Relaxed crystal structures

Ba3MoO6 (P21/c), relaxed in r2SCANh:
{"group": "P2_1/c", "cell": {"a": 6.128, "b": 6.272, "c": 10.594, "beta": 124.53}, "sites": [["Ba", "2a", 0, 0, 0], ["Ba", "4e", 0.2598, 0.0399, 0.7483], ["Mo", "2d", 0.5, 0, 0.5], ["O", "4e", 0.2015, 0.0376, 0.2916], ["O", "4e", 0.2913, 0.6755, 0.0416], ["O", "4e", 0.3893, 0.2518, 0.0579]]}

Ba24Mo7SeO48 (P-1), relaxed in r2SCANh:
{"group": "P-1", "cell": {"a": 12.264, "b": 12.461, "c": 8.704, "alpha": 90.37, "beta": 89.03, "gamma": 89.92}, "sites": [["Se", "1h", 0.5, 0.5, 0.5], ["Mo", "1b", 0, 0, 0.5], ["Mo", "1f", 0.5, 0, 0.5], ["Mo", "1g", 0, 0.5, 0.5], ["Mo", "2i", 0.2505, 0.2507, 0.0018], ["Mo", "2i", 0.7499, 0.2503, -0.0003], ["Ba", "1a", 0, 0, 0], ["Ba", "1d", 0.5, 0, 0], ["Ba", "1c", 0, 0.5, 0], ["Ba", "1e", 0.5, 0.5, 0], ["Ba", "2i", 0.2523, 0.2508, 0.5016], ["Ba", "2i", 0.752, 0.2485, 0.5001], ["Ba", "2i", 0.2567, 0.0207, 0.7495], ["Ba", "2i", 0.7547, 0.0174, 0.7484], ["Ba", "2i", 0.2612, 0.517, 0.7467], ["Ba", "2i", 0.7491, 0.5163, 0.7431], ["Ba", "2i", 0.4958, 0.2725, 0.752], ["Ba", "2i", 0.9951, 0.2704, 0.753], ["Ba", "2i", 0.4935, 0.7599, 0.7424], ["Ba", "2i", 0.9948, 0.7655, 0.7499], ["O", "2i", 0.4546, 0.0256, 0.2932], ["O", "2i", 0.9531, 0.022, 0.2931], ["O", "2i", 0.4795, 0.4991, 0.2939], ["O", "2i", 0.9504, 0.5145, 0.2929], ["O", "2i", 0.2962, 0.2683, 0.2101], ["O", "2i", 0.7923, 0.2733, 0.2092], ["O", "2i", 0.2953, 0.7695, 0.2087], ["O", "2i", 0.794, 0.7649, 0.2084], ["O", "2i", 0.1254, 0.3387, 0.0456], ["O", "2i", 0.6232, 0.3384, 0.0394], ["O", "2i", 0.1245, 0.8368, 0.0397], ["O", "2i", 0.6258, 0.838, 0.0438], ["O", "2i", 0.1237, 0.0909, 0.4598], ["O", "2i", 0.6256, 0.0881, 0.4625], ["O", "2i", 0.1186, 0.5944, 0.4518], ["O", "2i", 0.6125, 0.593, 0.4745], ["O", "2i", 0.1654, 0.126, 0.0563], ["O", "2i", 0.6664, 0.126, 0.0588], ["O", "2i", 0.1672, 0.6247, 0.06], ["O", "2i", 0.6655, 0.624, 0.0534], ["O", "2i", 0.091, 0.3795, 0.4399], ["O", "2i", 0.5947, 0.3871, 0.4795], ["O", "2i", 0.0854, 0.8774, 0.4345], ["O", "2i", 0.5833, 0.876, 0.4335]]}

Ba23PdMo8O48 (P4/m), relaxed in r2SCANh:
{"group": "P4/m", "cell": {"a": 12.065, "c": 8.943}, "sites": [["Ba", "1a", 0, 0, 0], ["Ba", "2e", 0, 0.5, 0], ["Ba", "4k", 0.2489, 0.3046, 0.5], ["Ba", "8l", 0.0266, 0.7503, 0.2753], ["Ba", "8l", 0.2728, 0.509, 0.2151], ["Pd", "1c", 0.5, 0.5, 0], ["Mo", "1b", 0, 0, 0.5], ["Mo", "1d", 0.5, 0.5, 0.5], ["Mo", "2f", 0, 0.5, 0.5], ["Mo", "4j", 0.2408, 0.2573, 0], ["O", "2g", 0, 0, 0.2861], ["O", "2h", 0.5, 0.5, 0.2895], ["O", "4j", 0.1131, 0.1783, 0], ["O", "4j", 0.136, 0.6548, 0], ["O", "4j", 0.1725, 0.3927, 0], ["O", "4j", 0.3705, 0.6143, 0], ["O", "4k", 0.0931, 0.1307, 0.5], ["O", "4k", 0.0983, 0.629, 0.5], ["O", "4k", 0.3407, 0.5188, 0.5], ["O", "8l", 0.0852, 0.4265, 0.3471], ["O", "8l", 0.2556, 0.7392, 0.2113]]}

Ba3MoO6 (P4/m), no spin, relaxed in r2SCANh:
{"group": "P4/m", "cell": {"a": 12.35, "c": 8.701}, "sites": [["Ba", "1a", 0, 0, 0], ["Ba", "2e", 0, 0.5, 0], ["Ba", "4k", 0.2088, 0.2811, 0.5], ["Ba", "8l", 0.0268, 0.7587, 0.2425], ["Ba", "8l", 0.2533, 0.5233, 0.2596], ["Ba", "1c", 0.5, 0.5, 0], ["Mo", "1b", 0, 0, 0.5], ["Mo", "1d", 0.5, 0.5, 0.5], ["Mo", "2f", 0, 0.5, 0.5], ["Mo", "4j", 0.2487, 0.2607, 0], ["O", "2g", 0, 0, 0.2815], ["O", "2h", 0.5, 0.5, 0.2834], ["O", "4j", 0.1178, 0.1757, 0], ["O", "4j", 0.1119, 0.6682, 0], ["O", "4j", 0.1831, 0.3926, 0], ["O", "4j", 0.3232, 0.6106, 0], ["O", "4k", 0.1264, 0.0903, 0.5], ["O", "4k", 0.1201, 0.6009, 0.5], ["O", "4k", 0.3689, 0.4151, 0.5], ["O", "8l", 0.0724, 0.4167, 0.3423], ["O", "8l", 0.2443, 0.7412, 0.2175]]}

Ba23SnMo8O48 (P1), relaxed in r2SCANh:
{"group": "P1", "cell": {"a": 12.218, "b": 12.321, "c": 8.776, "alpha": 90.09, "beta": 89.46, "gamma": 86.94}, "sites": [["Sn", "1a", 0.4734, 0.5123, 0.0801], ["Mo", "1a", 0.5082, 0.5037, 0.4812], ["Mo", "1a", -0.0049, -0.0032, 0.498], ["Mo", "1a", 0.5, 0.0045, 0.5131], ["Mo", "1a", -0.0035, 0.5051, 0.5089], ["Mo", "1a", 0.2298, 0.2394, -0.0028], ["Mo", "1a", 0.7524, 0.2522, -0.0054], ["Mo", "1a", 0.2429, 0.7404, -0.0022], ["Mo", "1a", 0.7638, 0.7666, -0.0022], ["Ba", "1a", 0.0253, 0.0273, 0.008], ["Ba", "1a", 0.4678, 0.0185, -0.0577], ["Ba", "1a", 0.0205, 0.4755, 0.0044], ["Ba", "1a", 0.2799, 0.2228, 0.51], ["Ba", "1a", 0.7279, 0.2843, 0.4889], ["Ba", "1a", 0.2791, 0.7214, 0.4816], ["Ba", "1a", 0.7219, 0.7818, 0.5148], ["Ba", "1a", 0.2343, -0.0392, 0.7287], ["Ba", "1a", 0.7573, 0.0301, 0.7443], ["Ba", "1a", 0.2506, 0.4952, 0.749], ["Ba", "1a", 0.753, 0.5047, 0.798], ["Ba", "1a", 0.5176, 0.2675, 0.7664], ["Ba", "1a", 0.9942, 0.2452, 0.7284], ["Ba", "1a", 0.503, 0.7286, 0.7933], ["Ba", "1a", 1.0064, 0.7531, 0.7346], ["Ba", "1a", 0.2362, 0.4675, 0.2752], ["Ba", "1a", 0.7584, 0.5376, 0.251], ["Ba", "1a", 0.2473, 0.9879, 0.2667], ["Ba", "1a", 0.7505, 1.0166, 0.2182], ["Ba", "1a", 0.005, 0.254, 0.2932], ["Ba", "1a", 0.5096, 0.2478, 0.2168], ["Ba", "1a", 0.0054, 0.7473, 0.2633], ["Ba", "1a", 0.5039, 0.7659, 0.2245], ["O", "1a", 0.4212, 0.0795, 0.3508], ["O", "1a", 0.9757, -0.0271, 0.2855], ["O", "1a", 0.4202, 0.5732, 0.3009], ["O", "1a", 0.9793, 0.4739, 0.2916], ["O", "1a", 0.2276, 0.2457, 0.2184], ["O", "1a", 0.7564, 0.2347, 0.2071], ["O", "1a", 0.2741, 0.7807, 0.1997], ["O", "1a", 0.7628, 0.7595, 0.2128], ["O", "1a", 0.0693, 0.2396, 0.0121], ["O", "1a", 0.6321, 0.3471, -0.0129], ["O", "1a", 0.1244, 0.8415, -0.0166], ["O", "1a", 0.6335, 0.85, 0.0085], ["O", "1a", 0.113, 0.0946, 0.4666], ["O", "1a", 0.5997, 0.12, 0.5217], ["O", "1a", 0.1122, 0.6014, 0.4589], ["O", "1a", 0.5986, 0.6239, 0.4559], ["O", "1a", 0.234, 0.0816, -0.0065], ["O", "1a", 0.6295, 0.1325, -0.0006], ["O", "1a", 0.1509, 0.6342, 0.0676], ["O", "1a", 0.6001, 0.6092, 0.0442], ["O", "1a", 0.105, 0.3837, 0.508], ["O", "1a", 0.5905, 0.4242, 0.3308], ["O", "1a", 0.1062, 0.8759, 0.4974], ["O", "1a", 0.5921, 0.9267, 0.3705], ["O", "1a", 0.0205, 0.5322, 0.7192], ["O", "1a", 0.5925, 0.4406, 0.6347], ["O", "1a", 0.0163, 1.0165, 0.7143], ["O", "1a", 0.5723, 0.9266, 0.6748], ["O", "1a", 0.2113, 0.2529, 0.784], ["O", "1a", 0.7451, 0.2425, 0.7724], ["O", "1a", 0.2222, 0.7202, 0.7791], ["O", "1a", 0.7289, 0.72, 0.8022], ["O", "1a", 0.3839, 0.2278, 0.9862], ["O", "1a", 0.845, 0.1239, 0.9755], ["O", "1a", 0.3642, 0.629, 0.9772], ["O", "1a", 0.8552, 0.6358, 1.009], ["O", "1a", 0.4017, 0.3918, 0.4879], ["O", "1a", 0.8853, 0.4077, 0.5588], ["O", "1a", 0.389, 0.8965, 0.5013], ["O", "1a", 0.8871, 0.8981, 0.55], ["O", "1a", 0.2231, 0.3954, 1.0025], ["O", "1a", 0.8522, 0.3584, 0.9832], ["O", "1a", 0.3552, 0.8459, 0.9445], ["O", "1a", 0.8608, 0.8662, 0.9626], ["O", "1a", 0.4091, 0.0824, 0.6661], ["O", "1a", 0.8926, 0.1187, 0.4949], ["O", "1a", 0.4149, 0.5861, 0.6151], ["O", "1a", 0.8939, 0.6253, 0.4884]]}

Ba24Mo7PoO48 (P-1), relaxed in r2SCANh:
{"group": "P-1", "cell": {"a": 12.289, "b": 12.58, "c": 8.754, "alpha": 90.1, "beta": 89.27, "gamma": 89.94}, "sites": [["Po", "1h", 0.5, 0.5, 0.5], ["Mo", "1b", 0, 0, 0.5], ["Mo", "1f", 0.5, 0, 0.5], ["Mo", "1g", 0, 0.5, 0.5], ["Mo", "2i", 0.2491, 0.2493, 0.0005], ["Mo", "2i", 0.7495, 0.2493, 0.0005], ["Ba", "1a", 0, 0, 0], ["Ba", "1d", 0.5, 0, 0], ["Ba", "1c", 0, 0.5, 0], ["Ba", "1e", 0.5, 0.5, 0], ["Ba", "2i", 0.2475, 0.2487, 0.5012], ["Ba", "2i", 0.7508, 0.2497, 0.5003], ["Ba", "2i", 0.2552, 0.0186, 0.7477], ["Ba", "2i", 0.7563, 0.0194, 0.7494], ["Ba", "2i", 0.2506, 0.5202, 0.7538], ["Ba", "2i", 0.7619, 0.5219, 0.7501], ["Ba", "2i", 0.495, 0.2636, 0.7555], ["Ba", "2i", 0.9938, 0.2685, 0.754], ["Ba", "2i", 0.4961, 0.7733, 0.7544], ["Ba", "2i", 0.9948, 0.7711, 0.7528], ["O", "2i", 0.4548, 0.0148, 0.2911], ["O", "2i", 0.9553, 0.0186, 0.2917], ["O", "2i", 0.4475, 0.524, 0.2831], ["O", "2i", 0.9586, 0.521, 0.2905], ["O", "2i", 0.2923, 0.2669, 0.2091], ["O", "2i", 0.7945, 0.2675, 0.2085], ["O", "2i", 0.2925, 0.7705, 0.2082], ["O", "2i", 0.7957, 0.7706, 0.2072], ["O", "2i", 0.1238, 0.3373, 0.0403], ["O", "2i", 0.624, 0.3353, 0.0396], ["O", "2i", 0.1243, 0.8376, 0.0399], ["O", "2i", 0.6258, 0.8391, 0.0397], ["O", "2i", 0.1256, 0.0858, 0.4584], ["O", "2i", 0.623, 0.0894, 0.4562], ["O", "2i", 0.1268, 0.5853, 0.464], ["O", "2i", 0.6306, 0.5936, 0.4533], ["O", "2i", 0.1646, 0.1256, 0.0581], ["O", "2i", 0.6659, 0.1249, 0.0568], ["O", "2i", 0.1665, 0.6256, 0.0543], ["O", "2i", 0.6667, 0.6275, 0.0554], ["O", "2i", 0.0821, 0.3751, 0.442], ["O", "2i", 0.5885, 0.3707, 0.4309], ["O", "2i", 0.0828, 0.8752, 0.4428], ["O", "2i", 0.5863, 0.8772, 0.4447]]}

Ba23PbMo8O48 (P-1), relaxed in r2SCANh:
{"group": "P-1", "cell": {"a": 12.248, "b": 12.498, "c": 8.712, "alpha": 90, "beta": 89.24, "gamma": 89.98}, "sites": [["Pb", "1e", 0.5, 0.5, 0], ["Mo", "1h", 0.5, 0.5, 0.5], ["Mo", "1b", 0, 0, 0.5], ["Mo", "1f", 0.5, 0, 0.5], ["Mo", "1g", 0, 0.5, 0.5], ["Mo", "2i", 0.2515, 0.2503, 0.0023], ["Mo", "2i", 0.7503, 0.2513, -0.0024], ["Ba", "1a", 0, 0, 0], ["Ba", "1d", 0.5, 0, 0], ["Ba", "1c", 0, 0.5, 0], ["Ba", "2i", 0.252, 0.2486, 0.5005], ["Ba", "2i", 0.7533, 0.2484, 0.4986], ["Ba", "2i", 0.2579, 0.0203, 0.7493], ["Ba", "2i", 0.7538, 0.0185, 0.7468], ["Ba", "2i", 0.2601, 0.5173, 0.7538], ["Ba", "2i", 0.7497, 0.5186, 0.7492], ["Ba", "2i", 0.496, 0.2747, 0.7565], ["Ba", "2i", 0.9963, 0.2728, 0.7516], ["Ba", "2i", 0.4928, 0.7627, 0.7526], ["Ba", "2i", 0.9946, 0.766, 0.7514], ["O", "2i", 0.4552, 0.0264, 0.2923], ["O", "2i", 0.9516, 0.0236, 0.2929], ["O", "2i", 0.466, 0.5088, 0.2843], ["O", "2i", 0.9516, 0.5136, 0.2916], ["O", "2i", 0.2949, 0.2671, 0.211], ["O", "2i", 0.7918, 0.2724, 0.2074], ["O", "2i", 0.2949, 0.7685, 0.2098], ["O", "2i", 0.7911, 0.7628, 0.2079], ["O", "2i", 0.1268, 0.3396, 0.0427], ["O", "2i", 0.6235, 0.3428, 0.0347], ["O", "2i", 0.1254, 0.8368, 0.0401], ["O", "2i", 0.6245, 0.8376, 0.0407], ["O", "2i", 0.1252, 0.088, 0.4584], ["O", "2i", 0.6282, 0.0852, 0.4637], ["O", "2i", 0.1223, 0.5897, 0.4505], ["O", "2i", 0.6268, 0.5858, 0.4636], ["O", "2i", 0.1657, 0.1266, 0.0552], ["O", "2i", 0.664, 0.1286, 0.0581], ["O", "2i", 0.1651, 0.6252, 0.0598], ["O", "2i", 0.6609, 0.6233, 0.0485], ["O", "2i", 0.0858, 0.3754, 0.4454], ["O", "2i", 0.5855, 0.3735, 0.4616], ["O", "2i", 0.0823, 0.8766, 0.4339], ["O", "2i", 0.581, 0.8755, 0.434]]}

Ba23PbMo8O48 (P-1), relaxed in HSEsol:
{"group": "P-1", "cell": {"a": 12.096, "b": 12.416, "c": 8.623, "alpha": 90.02, "beta": 89.32, "gamma": 89.98}, "sites": [["Pb", "1e", 0.5, 0.5, 0], ["Mo", "1h", 0.5, 0.5, 0.5], ["Mo", "1b", 0, 0, 0.5], ["Mo", "1f", 0.5, 0, 0.5], ["Mo", "1g", 0, 0.5, 0.5], ["Mo", "2i", 0.2512, 0.2501, 0.0023], ["Mo", "2i", 0.7503, 0.2511, -0.0022], ["Ba", "1a", 0, 0, 0], ["Ba", "1d", 0.5, 0, 0], ["Ba", "1c", 0, 0.5, 0], ["Ba", "2i", 0.2517, 0.249, 0.5008], ["Ba", "2i", 0.7531, 0.2486, 0.4986], ["Ba", "2i", 0.2581, 0.0212, 0.7484], ["Ba", "2i", 0.7541, 0.0197, 0.7457], ["Ba", "2i", 0.2605, 0.5189, 0.753], ["Ba", "2i", 0.7505, 0.52, 0.7486], ["Ba", "2i", 0.4955, 0.2754, 0.7569], ["Ba", "2i", 0.9956, 0.2736, 0.7522], ["Ba", "2i", 0.4929, 0.7644, 0.7534], ["Ba", "2i", 0.9941, 0.7676, 0.7523], ["O", "2i", 0.4548, 0.0267, 0.292], ["O", "2i", 0.9511, 0.0242, 0.2927], ["O", "2i", 0.4644, 0.5111, 0.2846], ["O", "2i", 0.9505, 0.5159, 0.2917], ["O", "2i", 0.2954, 0.2684, 0.2112], ["O", "2i", 0.7931, 0.2732, 0.2074], ["O", "2i", 0.2958, 0.7698, 0.2097], ["O", "2i", 0.7924, 0.7653, 0.2078], ["O", "2i", 0.1255, 0.3386, 0.0423], ["O", "2i", 0.6226, 0.3418, 0.0356], ["O", "2i", 0.1245, 0.8363, 0.0404], ["O", "2i", 0.6234, 0.8368, 0.0404], ["O", "2i", 0.126, 0.0876, 0.4584], ["O", "2i", 0.629, 0.0848, 0.4636], ["O", "2i", 0.1232, 0.5892, 0.4509], ["O", "2i", 0.6278, 0.585, 0.4635], ["O", "2i", 0.1662, 0.1263, 0.0578], ["O", "2i", 0.6645, 0.1284, 0.0601], ["O", "2i", 0.1656, 0.6252, 0.0615], ["O", "2i", 0.662, 0.6233, 0.0508], ["O", "2i", 0.0853, 0.3755, 0.4423], ["O", "2i", 0.5848, 0.3733, 0.4581], ["O", "2i", 0.0822, 0.8766, 0.4329], ["O", "2i", 0.581, 0.8755, 0.4333]]}

Ba24Mo8O47S (P1), relaxed in HSEsol:
{"group": "P1", "cell": {"a": 12.044, "b": 12.09, "c": 8.813, "alpha": 91.26, "beta": 91.47, "gamma": 90.84}, "sites": [["S", "1a", 0.6968, 0.6928, 0.1946], ["Mo", "1a", 0.4981, 0.4896, 0.5134], ["Mo", "1a", 0, 0.0088, 0.4933], ["Mo", "1a", 0.4972, 0.0058, 0.5038], ["Mo", "1a", -0.003, 0.4897, 0.4969], ["Mo", "1a", 0.2601, 0.2534, 0.0075], ["Mo", "1a", 0.7473, 0.2543, 0.0039], ["Mo", "1a", 0.2546, 0.7394, 0.0045], ["Mo", "1a", 0.7727, 0.7671, -0.0552], ["Ba", "1a", 0.5046, 0.5425, 0.0176], ["Ba", "1a", 0.0177, -0.0427, -0.0146], ["Ba", "1a", 0.4828, -0.0372, -0.0005], ["Ba", "1a", 0.0222, 0.5129, 0.0067], ["Ba", "1a", 0.2165, 0.229, 0.5005], ["Ba", "1a", 0.7797, 0.2143, 0.507], ["Ba", "1a", 0.2133, 0.7881, 0.4965], ["Ba", "1a", 0.7692, 0.7801, 0.517], ["Ba", "1a", 0.2578, 0.0259, 0.7527], ["Ba", "1a", 0.7303, 0.0224, 0.7662], ["Ba", "1a", 0.2632, 0.4955, 0.7383], ["Ba", "1a", 0.7499, 0.492, 0.7472], ["Ba", "1a", 0.493, 0.2617, 0.7649], ["Ba", "1a", 1.0068, 0.2352, 0.7985], ["Ba", "1a", 0.481, 0.74, 0.7148], ["Ba", "1a", 1.0162, 0.7148, 0.7314], ["Ba", "1a", 0.2603, 0.4928, 0.2912], ["Ba", "1a", 0.7429, 0.4666, 0.3002], ["Ba", "1a", 0.26, 1.0158, 0.2304], ["Ba", "1a", 0.7566, 1.0087, 0.2091], ["Ba", "1a", -0.0006, 0.2387, 0.2109], ["Ba", "1a", 0.4963, 0.248, 0.2639], ["Ba", "1a", -0.0249, 0.7181, 0.2613], ["Ba", "1a", 0.4733, 0.7516, 0.3136], ["O", "1a", 0.4691, -0.0371, 0.2877], ["O", "1a", 0.9953, 0.0188, 0.2789], ["O", "1a", 0.4852, 0.4814, 0.298], ["O", "1a", 0.9535, 0.5037, 0.2841], ["O", "1a", 0.2741, 0.2505, 0.2211], ["O", "1a", 0.7786, 0.2496, 0.2201], ["O", "1a", 0.2604, 0.7618, 0.2206], ["O", "1a", 0.8612, 0.8419, 0.094], ["O", "1a", 0.1399, 0.3485, 0.0218], ["O", "1a", 0.6523, 0.372, 0.0277], ["O", "1a", 0.0973, 0.7356, 0.0129], ["O", "1a", 0.6717, 0.8853, -0.0411], ["O", "1a", 0.1592, 0.0062, 0.4809], ["O", "1a", 0.6106, 0.0951, 0.4364], ["O", "1a", 0.1044, 0.606, 0.4769], ["O", "1a", 0.1443, 0.1337, 0.0104], ["O", "1a", 0.6368, 0.1445, 0.0269], ["O", "1a", 0.2619, 0.5847, 0.0206], ["O", "1a", 0.6636, 0.6803, -0.15], ["O", "1a", 0.0976, 0.3884, 0.43], ["O", "1a", 0.6022, 0.3752, 0.5112], ["O", "1a", -0.0016, 0.8488, 0.4929], ["O", "1a", 0.5938, 0.8834, 0.5337], ["O", "1a", 0.0391, 0.487, 0.7079], ["O", "1a", 0.4951, 0.4932, 0.7322], ["O", "1a", 0.0276, 1.0183, 0.7084], ["O", "1a", 0.5125, 1.0444, 0.7127], ["O", "1a", 0.24, 0.2467, 0.7865], ["O", "1a", 0.7238, 0.2474, 0.7897], ["O", "1a", 0.2463, 0.7201, 0.787], ["O", "1a", 0.6048, 0.601, 0.5206], ["O", "1a", 0.3649, 0.1377, 0.9944], ["O", "1a", 0.8573, 0.1289, 0.9842], ["O", "1a", 0.4153, 0.7469, 1.0054], ["O", "1a", 0.8668, 0.6455, 0.9292], ["O", "1a", 0.3745, 0.3858, 0.5217], ["O", "1a", 0.878, 0.3957, 0.5334], ["O", "1a", 0.3833, 0.8981, 0.5506], ["O", "1a", 0.843, 1.0009, 0.5014], ["O", "1a", 0.3695, 0.359, 0.9886], ["O", "1a", 0.8729, 0.3493, 0.9799], ["O", "1a", 0.2532, 0.8971, 0.9786], ["O", "1a", 0.8432, 0.8365, 0.7909], ["O", "1a", 0.3934, 0.1182, 0.4814], ["O", "1a", 0.9952, 0.1668, 0.503], ["O", "1a", 0.3826, 0.6061, 0.5093], ["O", "1a", 0.8885, 0.6078, 0.5346]]}

Ba23HgMo8O48 (P-1), relaxed in r2SCANh:
{"group": "P-1", "cell": {"a": 12.265, "b": 12.191, "c": 8.825, "alpha": 89.42, "beta": 89.14, "gamma": 90.03}, "sites": [["Hg", "1e", 0.5, 0.5, 0], ["Mo", "1h", 0.5, 0.5, 0.5], ["Mo", "1b", 0, 0, 0.5], ["Mo", "1f", 0.5, 0, 0.5], ["Mo", "1g", 0, 0.5, 0.5], ["Mo", "2i", 0.2486, 0.2482, 0.0136], ["Mo", "2i", 0.7579, 0.245, -0.0064], ["Ba", "1a", 0, 0, 0], ["Ba", "1d", 0.5, 0, 0], ["Ba", "1c", 0, 0.5, 0], ["Ba", "2i", 0.2832, 0.2646, 0.509], ["Ba", "2i", 0.73, 0.2866, 0.4902], ["Ba", "2i", 0.2507, -0.0145, 0.7264], ["Ba", "2i", 0.7523, 0.022, 0.7256], ["Ba", "2i", 0.2576, 0.4966, 0.795], ["Ba", "2i", 0.7373, 0.4988, 0.7698], ["Ba", "2i", 0.5023, 0.2674, 0.7771], ["Ba", "2i", 0.9977, 0.2537, 0.7298], ["Ba", "2i", 0.5002, 0.7427, 0.7851], ["Ba", "2i", 0.9889, 0.7503, 0.7213], ["O", "2i", 0.448, 0.0529, 0.3073], ["O", "2i", 0.9736, 0.0025, 0.2883], ["O", "2i", 0.4857, 0.508, 0.2864], ["O", "2i", 0.9493, 0.4658, 0.2989], ["O", "2i", 0.2826, 0.2717, 0.22], ["O", "2i", 0.7935, 0.2416, 0.204], ["O", "2i", 0.2877, 0.7538, 0.2225], ["O", "2i", 0.7679, 0.7345, 0.1981], ["O", "2i", 0.1575, 0.3733, 0.0329], ["O", "2i", 0.6466, 0.352, 0.0228], ["O", "2i", 0.1387, 0.8594, 0.0696], ["O", "2i", 0.6287, 0.8377, 0.0141], ["O", "2i", 0.1229, 0.0989, 0.4729], ["O", "2i", 0.6248, 0.0985, 0.486], ["O", "2i", 0.1091, 0.5945, 0.4112], ["O", "2i", 0.6576, 0.5081, 0.4799], ["O", "2i", 0.1479, 0.1443, 0.0522], ["O", "2i", 0.6539, 0.1298, 0.039], ["O", "2i", 0.1406, 0.6432, 0.0494], ["O", "2i", 0.62, 0.6185, 0.0177], ["O", "2i", 0.0952, 0.3735, 0.4903], ["O", "2i", 0.5068, 0.3417, 0.4911], ["O", "2i", 0.0978, 0.8747, 0.4783], ["O", "2i", 0.5881, 0.8947, 0.3924]]}

Ba24UMo7O48 (P-1), relaxed in r2SCANh:
{"group": "P-1", "cell": {"a": 12.277, "b": 12.607, "c": 8.766, "alpha": 90.22, "beta": 89.36, "gamma": 89.89}, "sites": [["U", "1h", 0.5, 0.5, 0.5], ["Mo", "1b", 0, 0, 0.5], ["Mo", "1f", 0.5, 0, 0.5], ["Mo", "1g", 0, 0.5, 0.5], ["Mo", "2i", 0.2481, 0.2489, 0.0009], ["Mo", "2i", 0.7494, 0.2485, 0.0014], ["Ba", "1a", 0, 0, 0], ["Ba", "1d", 0.5, 0, 0], ["Ba", "1c", 0, 0.5, 0], ["Ba", "1e", 0.5, 0.5, 0], ["Ba", "2i", 0.2476, 0.2486, 0.4997], ["Ba", "2i", 0.7457, 0.2542, 0.5025], ["Ba", "2i", 0.2541, 0.0174, 0.7454], ["Ba", "2i", 0.757, 0.0204, 0.7482], ["Ba", "2i", 0.2471, 0.5202, 0.7558], ["Ba", "2i", 0.7661, 0.5226, 0.7532], ["Ba", "2i", 0.4943, 0.2607, 0.7615], ["Ba", "2i", 0.9936, 0.2657, 0.7525], ["Ba", "2i", 0.4963, 0.7768, 0.7588], ["Ba", "2i", 0.9965, 0.7728, 0.7517], ["O", "2i", 0.4545, 0.0123, 0.291], ["O", "2i", 0.9587, 0.0138, 0.2901], ["O", "2i", 0.4349, 0.5359, 0.2865], ["O", "2i", 0.9637, 0.5235, 0.2894], ["O", "2i", 0.2922, 0.2689, 0.2091], ["O", "2i", 0.7938, 0.2649, 0.2093], ["O", "2i", 0.2909, 0.7728, 0.2077], ["O", "2i", 0.7954, 0.7718, 0.2068], ["O", "2i", 0.1227, 0.3366, 0.0393], ["O", "2i", 0.6228, 0.3327, 0.0369], ["O", "2i", 0.123, 0.8375, 0.0397], ["O", "2i", 0.6259, 0.8395, 0.0369], ["O", "2i", 0.1256, 0.0856, 0.46], ["O", "2i", 0.6223, 0.09, 0.4553], ["O", "2i", 0.1303, 0.5815, 0.4716], ["O", "2i", 0.6306, 0.5939, 0.4435], ["O", "2i", 0.1646, 0.1262, 0.0602], ["O", "2i", 0.6666, 0.1233, 0.0562], ["O", "2i", 0.1671, 0.6259, 0.0507], ["O", "2i", 0.6666, 0.6281, 0.0552], ["O", "2i", 0.0795, 0.3734, 0.4436], ["O", "2i", 0.5873, 0.3734, 0.4059], ["O", "2i", 0.0851, 0.8745, 0.4513], ["O", "2i", 0.5873, 0.8778, 0.4461]]}
